Relaxed structures from a DFT study of an adatom of W on free-standing monolayer WS2 (2H) under 2% biaxial tension

They can include metastable forms and reference structures, such as a clean host or a free molecule. Learned potentials proposed many of the starting structures, and made any amorphous part.

A slab (S72W37, charge +2), relaxed in HSE06:
109
Lattice="19.3326 0 0 -9.6663 16.7425 0 0 0 19" pbc="T T F"
S 0.029 1.918 7.303
S 9.65 1.858 7.319
S 12.876 1.859 7.306
S 16.097 1.854 7.306
S 4.828 4.631 7.337
S 8.046 4.637 7.318
S 11.266 4.643 7.301
S 14.491 4.649 7.294
S -1.614 4.664 7.297
S 1.622 4.654 7.325
S -3.221 7.441 7.289
S 0.007 7.446 7.296
S 3.23 7.44 7.31
S 6.446 7.432 7.312
S 9.66 7.43 7.306
S 12.883 7.434 7.294
S -4.822 10.222 7.297
S -1.603 10.234 7.296
S 1.62 10.236 7.3
S 4.843 10.231 7.31
S 8.073 10.223 7.32
S 11.265 10.222 7.306
S -6.379 13.018 7.304
S -3.213 13.028 7.325
S 0.003 13.029 7.311
S 3.227 13.03 7.31
S 6.439 13.018 7.315
S 9.635 12.995 7.31
S -1.63 15.816 7.337
S 1.605 15.817 7.312
S 4.835 15.831 7.319
S 8.017 15.798 7.31
S 6.421 1.846 7.353
S -8.029 15.827 7.41
S 3.207 1.771 7.462
S -4.918 15.843 7.462
W 19.262 0.032 8.814
W 11.27 2.79 8.847
W 14.489 2.795 8.841
W 17.708 2.806 8.835
W -0.003 5.595 8.842
W 9.663 5.574 8.847
W 12.881 5.576 8.834
W 16.104 5.586 8.831
W -1.609 8.372 8.831
W 1.615 8.377 8.84
W 4.839 8.371 8.849
W 11.276 8.359 8.841
W 14.501 8.362 8.831
W 12.896 11.141 8.835
W -3.211 11.151 8.842
W 0.008 11.161 8.84
W 3.228 11.164 8.843
W 11.271 13.874 8.814
W 1.615 13.956 8.849
W 6.453 0 8.904
W 9.666 0.001 8.859
W 12.88 0.006 8.852
W 16.102 0.018 8.865
W 1.599 2.826 8.898
W 4.838 2.798 8.904
W 8.049 2.786 8.87
W 3.222 5.592 8.863
W 6.445 5.58 8.859
W 8.057 8.36 8.852
W 9.679 11.145 8.865
W 6.451 11.159 8.854
W -4.807 13.923 8.898
W -1.601 13.946 8.863
W 8.033 13.939 8.864
W 4.835 13.958 8.854
W -6.525 16.695 9.111
S -0.034 1.895 10.386
S 6.458 1.868 10.437
S 9.671 1.861 10.397
S 12.881 1.868 10.387
S 16.097 1.89 10.385
S -1.624 4.666 10.374
S 1.596 4.701 10.409
S 4.838 4.68 10.413
S 8.059 4.654 10.397
S 11.278 4.65 10.383
S 14.493 4.658 10.373
S -3.222 7.441 10.37
S 6.445 7.441 10.392
S 9.67 7.43 10.386
S 12.892 7.431 10.373
S -0.003 7.454 10.376
S 3.222 7.458 10.389
S -4.826 10.212 10.374
S -1.601 10.221 10.376
S 1.616 10.234 10.38
S 4.834 10.231 10.386
S 8.056 10.213 10.392
S 11.297 10.204 10.385
S -6.431 12.974 10.386
S -3.186 12.983 10.409
S 0.015 13.012 10.389
S 3.222 13.022 10.386
S 6.422 13.008 10.399
S -1.583 15.8 10.413
S 1.611 15.812 10.393
S 4.818 15.822 10.392
S 3.215 1.978 10.463
S 9.617 13.028 10.476
S -4.735 15.746 10.464
S 8.036 15.766 10.476
W 10.431 15.324 10.752
S -7.253 16.275 11.711

A slab (S72W37, charge +1, net moment 1 μB), relaxed in HSE06:
109
Lattice="19.3326 0 0 -9.6663 16.7425 0 0 0 19" pbc="T T F"
S 0 2.057 7.662
S 3.275 1.846 7.823
S 16.058 1.846 7.823
S 6.466 1.896 7.788
S 9.666 1.896 7.778
S 12.866 1.895 7.789
S -1.633 4.643 7.841
S 1.634 4.643 7.841
S 4.85 4.678 7.835
S 8.065 4.704 7.825
S 11.268 4.704 7.825
S 14.483 4.678 7.835
S -3.232 7.43 7.848
S 0 7.406 7.842
S 3.232 7.43 7.848
S -1.612 10.193 7.823
S 1.612 10.193 7.823
S -3.205 12.987 7.808
S 0 12.982 7.784
S 3.206 12.987 7.808
S -7.858 15.716 7.83
S 7.858 15.715 7.831
S -4.769 15.796 7.821
S -1.585 15.798 7.758
S 1.585 15.798 7.758
S 4.769 15.796 7.822
S 6.469 7.482 7.869
S 9.666 7.503 7.884
S 12.863 7.482 7.869
S -4.845 10.221 7.863
S 4.845 10.221 7.863
S 8.108 10.301 7.939
S 11.224 10.301 7.939
S -6.426 13.009 7.9
S 6.426 13.009 7.9
S 9.666 13.144 8.086
W 0 0.01 8.889
W 6.519 0.012 9.309
W 9.666 0.008 9.298
W 12.814 0.012 9.31
W 1.653 2.747 9.34
W 17.68 2.747 9.34
W 8.07 2.817 9.333
W 11.263 2.817 9.333
W 0 11.136 9.348
W -1.587 13.94 9.319
W 1.588 13.94 9.32
W 3.348 0.002 9.406
W 15.985 0.002 9.406
W 4.866 2.804 9.354
W 14.467 2.804 9.354
W 0 5.544 9.377
W 3.232 5.572 9.383
W 6.458 5.602 9.381
W 9.666 5.612 9.384
W 12.875 5.602 9.381
W 16.101 5.572 9.383
W -1.608 8.346 9.377
W 1.609 8.346 9.377
W -4.829 8.364 9.398
W 4.829 8.364 9.399
W 8.061 8.407 9.439
W 11.272 8.407 9.439
W -3.199 11.143 9.369
W 3.199 11.143 9.37
W -6.423 11.155 9.433
W 6.423 11.155 9.434
W -4.759 13.931 9.38
W 4.76 13.931 9.381
W 9.666 11.237 9.525
W -7.884 13.995 9.559
W 7.884 13.994 9.559
S 0 1.577 10.733
S -1.565 15.812 10.848
S 1.565 15.812 10.848
S 3.275 1.875 10.901
S 6.488 1.867 10.869
S 9.666 1.862 10.857
S 12.845 1.867 10.869
S 16.058 1.876 10.901
S -1.615 4.595 10.898
S 1.615 4.595 10.898
S 4.853 4.65 10.911
S 14.479 4.65 10.911
S 8.064 4.653 10.905
S 11.269 4.653 10.905
S -3.212 7.423 10.926
S 0 7.406 10.914
S 3.212 7.423 10.927
S 6.438 7.443 10.944
S 12.894 7.443 10.944
S -4.788 10.213 10.937
S -1.592 10.212 10.904
S 1.592 10.212 10.904
S 4.788 10.212 10.937
S -3.148 13.009 10.898
S 0 13.012 10.868
S 3.148 13.009 10.898
S -4.647 15.824 10.885
S 4.647 15.824 10.885
S 9.666 7.447 10.96
S 8.036 10.255 11.004
S 11.297 10.255 11.004
S -6.287 12.958 10.988
S 6.287 12.958 10.989
W 9.667 15.817 11.041
S 9.667 13.227 11.131
S -7.39 15.649 11.338
S 7.391 15.649 11.338

A slab (S72W37, charge +1, net moment 1 μB), relaxed in HSE06:
109
Lattice="19.3326 0 0 -9.6663 16.7425 0 0 0 19" pbc="T T F"
S 0 2.173 7.64
S 3.255 1.822 7.832
S 16.078 1.822 7.832
S 6.449 1.862 7.815
S 9.667 1.864 7.805
S 12.884 1.862 7.815
S -1.648 4.718 7.794
S 1.648 4.718 7.794
S 4.849 4.658 7.814
S 8.061 4.658 7.816
S 11.272 4.658 7.815
S 14.484 4.658 7.814
S -3.237 7.468 7.811
S 0 7.467 7.803
S 3.238 7.468 7.811
S 6.459 7.452 7.834
S 9.666 7.451 7.844
S 12.874 7.452 7.833
S -4.845 10.236 7.843
S -1.616 10.241 7.816
S 1.617 10.241 7.816
S 4.845 10.237 7.844
S -3.236 13.02 7.837
S 0 13.021 7.812
S 3.236 13.02 7.837
S -1.61 15.806 7.808
S 1.611 15.806 7.808
S 8.076 10.244 7.89
S 11.257 10.244 7.89
S -6.476 13.014 7.928
S 6.477 13.014 7.928
S -7.997 15.718 7.925
S 7.998 15.718 7.925
S -4.842 15.801 7.875
S 4.842 15.802 7.875
S 9.667 13.05 8.027
W 0.001 0.244 9.01
W 9.667 0 9.342
W 1.658 2.85 9.305
W 8.061 2.794 9.349
W 11.272 2.794 9.349
W 17.675 2.85 9.305
W 0 5.61 9.333
W 3.244 5.613 9.347
W 16.089 5.613 9.347
W -1.613 8.382 9.349
W 1.613 8.382 9.349
W 6.471 0.003 9.36
W 12.862 0.003 9.36
W 4.846 2.798 9.357
W 14.487 2.798 9.357
W 6.453 5.582 9.358
W 9.667 5.578 9.363
W 12.88 5.582 9.358
W 4.836 8.371 9.369
W 8.057 8.361 9.395
W 11.276 8.361 9.394
W 14.497 8.371 9.368
W 6.432 11.13 9.42
W 12.901 11.13 9.419
W -3.215 11.157 9.371
W 0 11.163 9.352
W 3.216 11.157 9.371
W -4.811 13.933 9.414
W -1.605 13.949 9.356
W 1.605 13.95 9.356
W 4.812 13.933 9.414
W -6.41 16.726 9.449
W 6.411 16.726 9.449
W 9.667 11.138 9.475
W -8.007 13.904 9.564
W 8.007 13.905 9.564
S 0 1.98 10.818
S 3.233 1.899 10.898
S 6.46 1.871 10.892
S 9.667 1.859 10.883
S 12.873 1.871 10.892
S 16.1 1.899 10.898
S 8.058 4.644 10.896
S 11.275 4.644 10.896
S -1.627 4.692 10.864
S 1.627 4.692 10.864
S 4.841 4.661 10.891
S 14.492 4.661 10.891
S 6.437 7.424 10.912
S 9.667 7.416 10.923
S 12.896 7.424 10.912
S -3.218 7.452 10.897
S 0 7.451 10.883
S 3.219 7.452 10.897
S -4.8 10.203 10.926
S -1.599 10.228 10.897
S 1.6 10.229 10.897
S 4.801 10.203 10.926
S -3.182 13.008 10.92
S 0 13.02 10.893
S 3.182 13.008 10.92
S -4.733 15.814 10.934
S -1.588 15.813 10.89
S 1.588 15.813 10.89
S 4.734 15.814 10.934
S 8.034 10.183 10.97
S 11.299 10.183 10.97
S -6.348 12.922 10.994
S 6.349 12.922 10.994
S 9.667 12.948 11.069
W 9.667 16.389 11.251
S -7.562 15.561 11.36
S 7.563 15.562 11.36

A slab (S72W37), relaxed in HSE06:
109
Lattice="19.3326 0 0 -9.6663 16.7425 0 0 0 19" pbc="T T F"
S 0.001 2.104 7.659
S 3.281 1.844 7.846
S 16.051 1.843 7.845
S 6.469 1.896 7.817
S 9.667 1.898 7.807
S 12.864 1.896 7.817
S -3.2 12.983 7.838
S 0 12.979 7.81
S 3.2 12.983 7.838
S -1.583 15.797 7.785
S 1.583 15.797 7.785
S -1.637 4.654 7.861
S 1.637 4.653 7.862
S 4.853 4.683 7.862
S 8.067 4.708 7.857
S 11.267 4.708 7.857
S 14.48 4.683 7.863
S -3.232 7.433 7.876
S 0 7.409 7.867
S 3.232 7.432 7.876
S 6.472 7.488 7.904
S 9.667 7.512 7.923
S 12.861 7.488 7.905
S -4.843 10.219 7.899
S -1.611 10.191 7.852
S 1.611 10.191 7.851
S 4.843 10.218 7.898
S -6.416 13.001 7.939
S 6.416 13.001 7.939
S -7.842 15.704 7.874
S 7.842 15.705 7.874
S -4.76 15.789 7.852
S 4.761 15.789 7.852
S 8.109 10.312 7.986
S 11.223 10.313 7.986
S 9.667 13.174 8.161
W 0 0.046 8.86
W 6.523 0.01 9.338
W 9.667 0.008 9.324
W 12.811 0.01 9.338
W 1.65 2.752 9.35
W 17.683 2.753 9.348
W -1.583 13.937 9.346
W 1.583 13.937 9.346
W 3.366 0.004 9.434
W 15.968 0.004 9.434
W 4.866 2.807 9.378
W 8.07 2.819 9.361
W 11.263 2.819 9.361
W 14.467 2.807 9.378
W 0 5.547 9.398
W 3.232 5.575 9.408
W 6.458 5.605 9.411
W 9.667 5.616 9.417
W 12.875 5.605 9.411
W 16.1 5.575 9.408
W -1.607 8.345 9.404
W 1.607 8.345 9.404
W -4.825 8.362 9.431
W 4.825 8.362 9.431
W -3.193 11.14 9.4
W 0 11.134 9.375
W 3.193 11.14 9.4
W -4.746 13.923 9.416
W 4.747 13.922 9.416
W 8.06 8.412 9.476
W 11.273 8.412 9.477
W -6.411 11.153 9.476
W 6.411 11.152 9.475
W 9.666 11.251 9.571
W -7.835 13.984 9.636
W 7.835 13.983 9.635
S 0 1.549 10.72
S 3.271 1.878 10.921
S 6.486 1.868 10.894
S 9.667 1.863 10.883
S 12.847 1.867 10.894
S 16.063 1.878 10.92
S -1.613 4.589 10.916
S 1.613 4.59 10.916
S 4.852 4.65 10.937
S 14.481 4.65 10.937
S 8.064 4.654 10.934
S 11.269 4.653 10.934
S 0 7.403 10.94
S -1.588 10.209 10.933
S 1.588 10.209 10.932
S -3.133 13.005 10.929
S 0 13.009 10.894
S 3.134 13.005 10.929
S -4.64 15.823 10.915
S -1.561 15.811 10.874
S 1.562 15.811 10.874
S 4.641 15.823 10.915
S -3.207 7.42 10.955
S 3.208 7.42 10.955
S 6.436 7.443 10.976
S 9.666 7.45 10.994
S 12.897 7.443 10.976
S -4.775 10.205 10.972
S 4.776 10.205 10.972
S 8.033 10.259 11.044
S 11.299 10.259 11.044
S -6.246 12.941 11.046
S 6.246 12.941 11.045
W 9.667 15.763 10.962
S 9.665 13.228 11.169
S -7.391 15.647 11.341
S 7.392 15.646 11.34

A slab (S72W37, net moment 2 μB), relaxed in HSE06:
109
Lattice="19.3326 0 0 -9.6663 16.7425 0 0 0 19" pbc="T T F"
S 0 2.125 7.642
S 3.268 1.833 7.832
S 16.065 1.833 7.832
S 6.46 1.886 7.804
S 9.667 1.887 7.794
S 12.873 1.886 7.804
S -1.638 4.675 7.832
S 1.639 4.675 7.832
S 4.849 4.673 7.839
S 8.064 4.692 7.834
S 11.269 4.692 7.834
S 14.484 4.673 7.839
S -3.233 7.442 7.849
S 0 7.427 7.84
S 3.233 7.442 7.849
S -1.612 10.205 7.832
S 1.612 10.205 7.832
S -3.211 12.992 7.826
S 0 12.989 7.8
S 3.211 12.992 7.826
S -4.789 15.792 7.846
S -1.591 15.797 7.778
S 1.591 15.797 7.778
S 4.79 15.792 7.846
S 6.466 7.475 7.873
S 9.667 7.492 7.888
S 12.867 7.475 7.873
S -4.841 10.222 7.871
S 4.841 10.222 7.87
S 8.095 10.288 7.942
S 11.238 10.288 7.942
S -6.43 13.002 7.917
S 6.43 13.002 7.916
S -7.9 15.711 7.864
S 7.901 15.711 7.864
S 9.667 13.122 8.078
W 0 0.109 8.914
W 6.507 0.007 9.329
W 9.667 0.004 9.316
W 12.826 0.007 9.329
W 1.648 2.782 9.325
W 8.066 2.809 9.345
W 11.267 2.81 9.345
W 17.685 2.782 9.325
W -1.59 13.939 9.337
W 1.591 13.939 9.337
W 4.856 2.799 9.361
W 14.477 2.799 9.362
W 0 5.567 9.371
W 3.234 5.585 9.382
W 6.455 5.596 9.386
W 9.667 5.603 9.39
W 12.878 5.596 9.386
W 16.099 5.585 9.382
W -4.827 8.365 9.403
W -1.608 8.355 9.38
W 1.609 8.355 9.38
W 4.828 8.365 9.403
W 8.059 8.396 9.44
W 11.274 8.396 9.44
W -6.415 11.147 9.445
W -3.2 11.144 9.382
W 0 11.142 9.36
W 3.2 11.144 9.381
W 6.416 11.147 9.444
W -4.769 13.926 9.4
W 4.769 13.926 9.4
W -6.343 16.73 9.427
W 6.344 16.73 9.427
W 9.667 11.216 9.525
W -7.903 13.952 9.568
W 7.903 13.952 9.567
S 0 1.685 10.747
S 3.252 1.878 10.902
S 6.477 1.865 10.88
S 9.667 1.859 10.87
S 12.856 1.865 10.881
S 16.081 1.878 10.902
S -1.616 4.619 10.892
S 1.616 4.618 10.892
S 4.847 4.649 10.913
S 8.062 4.648 10.911
S 11.271 4.648 10.911
S 14.486 4.649 10.913
S -3.211 7.429 10.93
S 0 7.417 10.916
S 3.212 7.429 10.93
S 6.437 7.437 10.946
S 12.896 7.437 10.946
S -4.785 10.207 10.948
S -1.592 10.215 10.914
S 1.592 10.215 10.914
S 4.785 10.207 10.947
S -3.152 13.007 10.914
S 0 13.013 10.883
S 3.153 13.007 10.914
S -4.667 15.82 10.904
S -1.571 15.811 10.865
S 1.571 15.811 10.865
S 4.668 15.82 10.903
S 9.667 7.439 10.961
S 8.034 10.238 11.007
S 11.299 10.238 11.007
S -6.293 12.945 11.009
S 6.293 12.945 11.008
S 9.666 13.143 11.098
W 9.666 15.973 11.068
S -7.423 15.613 11.358
S 7.423 15.612 11.358

A slab (S72W37, charge -1, net moment 1 μB), relaxed in r2SCAN+rVV10:
109
Lattice="19.4003 0 0 -9.7001 16.8011 0 0 0 19" pbc="T T F"
S 0 2.164 7.622
S 6.486 1.894 7.836
S 9.7 1.898 7.829
S 12.914 1.894 7.836
S 0 13.027 7.83
S -1.592 15.85 7.808
S 1.592 15.85 7.809
S 3.283 1.84 7.857
S 16.117 1.84 7.858
S -1.646 4.697 7.859
S 1.647 4.697 7.859
S 4.868 4.693 7.874
S 8.093 4.715 7.875
S 11.307 4.715 7.875
S 14.533 4.693 7.874
S -3.244 7.466 7.886
S 0 7.453 7.871
S 3.244 7.466 7.886
S 6.492 7.508 7.919
S 9.7 7.53 7.939
S 12.909 7.508 7.919
S -1.616 10.234 7.867
S 1.616 10.234 7.867
S -4.855 10.252 7.915
S 4.855 10.252 7.915
S -6.428 13.036 7.948
S -3.21 13.028 7.859
S 3.21 13.028 7.86
S 6.428 13.036 7.948
S -7.906 15.759 7.915
S -4.787 15.836 7.875
S 4.787 15.836 7.875
S 7.906 15.759 7.916
S 8.125 10.34 8.001
S 11.275 10.34 8.001
S 9.7 13.2 8.163
W 0.001 0.133 8.9
W 1.635 2.79 9.343
W 17.766 2.79 9.343
W 6.538 0.006 9.364
W 9.7 0.005 9.352
W 12.862 0.006 9.364
W 4.873 2.811 9.393
W 8.095 2.821 9.385
W 11.305 2.821 9.385
W 14.528 2.811 9.394
W 0 5.587 9.402
W 3.242 5.602 9.42
W 6.477 5.618 9.43
W 9.7 5.628 9.437
W 12.924 5.618 9.43
W 16.158 5.602 9.42
W -4.839 8.389 9.45
W -1.612 8.38 9.42
W 1.612 8.38 9.421
W 4.839 8.389 9.45
W -3.202 11.176 9.423
W 0 11.175 9.398
W 3.202 11.176 9.424
W -4.766 13.962 9.442
W -1.588 13.984 9.373
W 1.588 13.984 9.373
W 4.766 13.962 9.442
W 8.085 8.434 9.495
W 11.315 8.434 9.495
W -6.423 11.189 9.499
W 6.423 11.189 9.499
W -6.34 16.786 9.457
W 6.34 16.785 9.457
W 9.7 11.278 9.587
W -7.849 13.986 9.66
W 7.849 13.986 9.661
S 0 1.633 10.751
S 3.254 1.885 10.928
S 6.497 1.872 10.92
S 9.7 1.866 10.913
S 12.904 1.872 10.92
S 16.147 1.884 10.929
S -1.613 4.62 10.927
S 1.613 4.62 10.927
S 0 13.053 10.926
W 9.7 15.794 10.92
S -4.668 15.871 10.943
S -1.571 15.865 10.905
S 1.571 15.865 10.905
S 4.667 15.872 10.943
S 4.86 4.661 10.955
S 8.089 4.665 10.959
S 11.312 4.665 10.959
S 14.54 4.661 10.956
S -3.216 7.446 10.976
S 0 7.435 10.959
S 3.216 7.446 10.976
S 6.456 7.463 10.999
S 9.7 7.471 11.016
S 12.944 7.463 10.999
S -4.788 10.233 10.999
S -1.592 10.244 10.959
S 1.592 10.244 10.959
S 4.788 10.233 10.999
S -3.144 13.046 10.959
S 3.144 13.046 10.959
S 8.059 10.286 11.067
S 11.341 10.286 11.066
S -6.259 12.971 11.089
S 6.258 12.971 11.09
S 9.701 13.23 11.164
S -7.436 15.681 11.377
S 7.436 15.681 11.378

A slab (S72W37, charge -1, net moment 3 μB), relaxed in r2SCAN+rVV10:
109
Lattice="19.4003 0 0 -9.7001 16.8011 0 0 0 19" pbc="T T F"
S 3.255 1.886 7.44
S 6.482 1.874 7.447
S -1.602 15.859 7.449
S -0.02 1.94 7.494
S 9.715 1.873 7.464
S 12.949 1.871 7.507
S -1.632 4.663 7.514
S 1.619 4.69 7.465
S 4.862 4.682 7.454
S 8.097 4.68 7.464
S 11.327 4.674 7.488
S 14.554 4.654 7.517
S -3.239 7.462 7.494
S -0.007 7.465 7.478
S 3.235 7.482 7.461
S 6.479 7.483 7.476
S 9.707 7.48 7.494
S 12.932 7.469 7.5
S -4.856 10.26 7.493
S -1.621 10.259 7.475
S 1.614 10.267 7.471
S 4.852 10.276 7.487
S 8.094 10.287 7.524
S 11.302 10.282 7.524
S -6.474 13.051 7.507
S -3.234 13.055 7.469
S 0.002 13.058 7.465
S 3.242 13.068 7.499
S -8.027 15.816 7.492
S -4.82 15.852 7.451
S 1.62 15.86 7.472
S 16.165 1.823 7.586
S 6.487 13.092 7.579
S 9.66 13.094 7.602
S 4.87 15.863 7.56
S 8.146 15.902 7.784
W 3.289 0.024 8.977
W 6.491 0 8.985
W 0.22 0.125 9.045
W 1.659 2.814 8.987
W 4.865 2.809 8.991
W 8.091 2.805 8.997
W 11.314 2.805 9.026
W 0.003 5.608 9.027
W 3.245 5.619 8.996
W 6.474 5.606 9.003
W 9.703 5.604 9.022
W 12.932 5.604 9.042
W -4.848 8.4 9.038
W -1.616 8.402 9.025
W 1.616 8.402 9.011
W 4.846 8.4 9.015
W 8.086 8.401 9.038
W 11.319 8.4 9.046
W -3.228 11.196 9.021
W -0.005 11.196 9.012
W 3.22 11.191 9.026
W -4.834 13.996 9.018
W -1.613 13.996 9.001
W 1.602 13.993 9.019
W -0.004 16.799 9
W 3.197 16.797 9.042
W 14.543 2.801 9.08
W 17.762 2.824 9.086
W -3.238 5.612 9.05
W -6.455 11.191 9.05
W 6.446 11.179 9.06
W 9.698 11.2 9.095
W -8.058 13.965 9.089
W 4.818 13.986 9.088
W 8.047 13.955 9.209
W 6.389 16.797 9.187
S 3.269 1.879 10.546
S 6.477 1.868 10.529
S 9.688 1.864 10.547
S 1.647 4.673 10.539
S 4.858 4.671 10.535
S 8.08 4.663 10.548
S -4.814 15.885 10.532
S -1.615 15.867 10.538
S 12.9 1.867 10.589
S -1.614 4.709 10.594
S 11.307 4.667 10.571
S 14.541 4.685 10.598
S -3.228 7.481 10.581
S 0.008 7.473 10.562
S 3.232 7.466 10.551
S 6.46 7.458 10.558
S 9.698 7.458 10.576
S 12.937 7.468 10.583
S 4.819 10.238 10.576
S 8.069 10.243 10.604
S -4.83 10.263 10.579
S -1.612 10.268 10.563
S 1.603 10.258 10.559
S 11.333 10.252 10.603
S -6.413 13.044 10.594
S 3.183 13.042 10.586
S -3.218 13.069 10.554
S -0.014 13.061 10.553
S 1.573 15.858 10.562
S 4.711 15.852 10.636
S 16.149 1.897 10.66
S 0.006 1.975 10.68
S 6.383 12.973 10.65
S 9.726 13.047 10.673
S -7.923 15.806 10.672
S 7.575 15.62 11.062
W 9.506 16.633 11.56

A slab (S72W37, charge -1, net moment 1 μB), relaxed in HSE06:
109
Lattice="19.3326 0 0 -9.6663 16.7425 0 0 0 19" pbc="T T F"
S 0 2.17 7.628
S 6.464 1.89 7.842
S 9.667 1.893 7.834
S 12.869 1.89 7.842
S 0 12.982 7.836
S -1.586 15.796 7.813
S 1.587 15.796 7.813
S 3.273 1.835 7.864
S 16.06 1.835 7.864
S -1.641 4.684 7.866
S 1.641 4.684 7.866
S 4.852 4.68 7.881
S 8.066 4.702 7.881
S 11.267 4.702 7.881
S 14.481 4.68 7.881
S -3.233 7.442 7.894
S 0 7.428 7.879
S 3.233 7.442 7.894
S 6.47 7.485 7.927
S 9.666 7.507 7.947
S 12.863 7.485 7.927
S -4.838 10.218 7.923
S -1.61 10.199 7.874
S 1.61 10.199 7.874
S 4.838 10.218 7.923
S -3.198 12.983 7.865
S 3.199 12.983 7.865
S -7.872 15.696 7.918
S 7.873 15.696 7.918
S -4.772 15.782 7.881
S 4.772 15.782 7.881
S 8.099 10.306 8.012
S 11.234 10.307 8.012
S -6.405 12.99 7.957
S 6.405 12.99 7.957
S 9.667 13.159 8.178
W 0 0.135 8.891
W 1.633 2.783 9.344
W 17.7 2.783 9.344
W 6.515 0.007 9.364
W 9.667 0.006 9.352
W 12.818 0.007 9.364
W 4.856 2.804 9.395
W 8.067 2.814 9.386
W 11.266 2.814 9.386
W 14.477 2.804 9.395
W 0 5.569 9.406
W 3.232 5.585 9.423
W 6.455 5.6 9.433
W 9.667 5.61 9.44
W 12.878 5.6 9.433
W 16.101 5.585 9.423
W -1.606 8.352 9.424
W 1.606 8.352 9.424
W -3.19 11.139 9.426
W 0 11.137 9.4
W 3.19 11.139 9.426
W -4.747 13.914 9.444
W -1.582 13.937 9.374
W 1.582 13.937 9.374
W 4.747 13.914 9.444
W -4.822 8.362 9.453
W 4.822 8.362 9.453
W 8.058 8.406 9.499
W 11.275 8.406 9.499
W -6.398 11.15 9.504
W 6.399 11.15 9.505
W -6.319 16.73 9.458
W 6.319 16.73 9.458
W 9.666 11.239 9.595
W -7.82 13.935 9.664
W 7.82 13.935 9.663
S 0 1.624 10.741
S 3.244 1.88 10.925
S 6.475 1.866 10.915
S 9.667 1.861 10.908
S 12.858 1.866 10.915
S 16.089 1.88 10.925
S -1.609 4.606 10.925
S 1.609 4.606 10.925
S 0 13.01 10.922
W 9.667 15.746 10.907
S -4.653 15.819 10.939
S -1.566 15.811 10.901
S 1.566 15.811 10.901
S 4.654 15.819 10.939
S 4.844 4.646 10.954
S 8.061 4.649 10.956
S 11.272 4.649 10.956
S 14.489 4.646 10.954
S -3.204 7.422 10.975
S 0 7.411 10.958
S 3.205 7.422 10.975
S 6.433 7.438 10.998
S 9.667 7.445 11.016
S 12.9 7.438 10.998
S -4.768 10.199 10.998
S -1.586 10.21 10.958
S 1.586 10.21 10.958
S 4.769 10.199 10.999
S -3.131 13.003 10.956
S 3.131 13.003 10.956
S 8.029 10.25 11.068
S 11.304 10.25 11.068
S -6.229 12.928 11.089
S 6.23 12.928 11.089
S 9.666 13.183 11.161
S -7.405 15.623 11.372
S 7.406 15.623 11.372

A slab (S72W37, charge -2), relaxed in r2SCAN+rVV10:
109
Lattice="19.4003 0 0 -9.7001 16.8011 0 0 0 19" pbc="T T F"
S 0 2.222 7.798
S -7.793 15.7 7.802
S 7.773 15.688 7.797
S -3.218 13.058 7.948
S 3.251 1.888 7.972
S 6.472 1.879 7.96
S 9.693 1.874 7.956
S 12.914 1.876 7.959
S 16.141 1.882 7.972
S -1.649 4.741 7.965
S 1.638 4.744 7.968
S 4.855 4.681 7.965
S 8.08 4.675 7.962
S 11.305 4.674 7.959
S 14.532 4.679 7.959
S -3.245 7.491 7.956
S -0.005 7.495 7.958
S 3.233 7.492 7.963
S 6.461 7.47 7.964
S 9.691 7.466 7.962
S 12.923 7.469 7.956
S -4.843 10.255 7.952
S -1.617 10.273 7.956
S 1.606 10.273 7.961
S 4.828 10.254 7.962
S 8.074 10.255 7.965
S 11.308 10.256 7.96
S -6.427 13.013 7.955
S 6.41 13.009 7.967
S 9.69 13.041 7.972
S -0.005 13.064 7.955
S 3.206 13.057 7.957
S -4.783 15.86 7.955
S -1.603 15.868 7.952
S 1.59 15.866 7.956
S 4.769 15.858 7.964
W 19.38 0.01 8.376
W 3.324 0.006 9.492
W 6.497 0.002 9.494
W 9.693 0.008 9.495
W 12.888 0.002 9.497
W 16.063 0.003 9.502
W 4.855 2.811 9.5
W 8.085 2.807 9.497
W 11.302 2.807 9.496
W 14.533 2.81 9.496
W 1.66 2.888 9.503
W 17.729 2.888 9.503
W 3.244 5.639 9.504
W 6.467 5.61 9.503
W 9.693 5.604 9.499
W 12.92 5.61 9.496
W 16.143 5.638 9.498
W -0.007 5.653 9.502
W -1.622 8.415 9.498
W 1.608 8.415 9.502
W 4.846 8.402 9.504
W 8.075 8.395 9.502
W 11.312 8.396 9.497
W 14.54 8.403 9.495
W -3.23 11.201 9.492
W -0.007 11.205 9.497
W 3.216 11.201 9.502
W 6.438 11.171 9.503
W 9.693 11.191 9.5
W 12.947 11.173 9.493
W 8.028 13.919 9.502
W 11.357 13.919 9.492
W -4.816 13.981 9.49
W -1.616 13.998 9.492
W 1.601 13.997 9.498
W 4.8 13.98 9.501
W 19.392 0.002 10.626
S 3.251 1.882 11.026
S 6.474 1.875 11.034
S 9.694 1.872 11.035
S 12.913 1.878 11.033
S 16.134 1.885 11.024
S -1.652 4.744 11.037
S 1.636 4.742 11.04
S 4.856 4.678 11.04
S 8.083 4.672 11.037
S 11.307 4.673 11.034
S 14.53 4.679 11.033
S -3.248 7.493 11.037
S -0.009 7.498 11.044
S 3.232 7.492 11.045
S 6.463 7.469 11.043
S 9.695 7.465 11.037
S 12.925 7.47 11.035
S -4.842 10.257 11.034
S -1.621 10.276 11.035
S 1.602 10.276 11.04
S 4.828 10.256 11.044
S 8.077 10.256 11.04
S 11.313 10.257 11.034
S -6.425 13.013 11.027
S 6.411 13.012 11.039
S 9.695 13.045 11.026
S -3.22 13.06 11.034
S -0.01 13.066 11.035
S 3.202 13.059 11.044
S -4.782 15.859 11.027
S -1.604 15.866 11.034
S 1.587 15.867 11.037
S 4.765 15.859 11.036
S -0.009 2.223 11.202
S -7.791 15.7 11.195
S 7.768 15.697 11.203
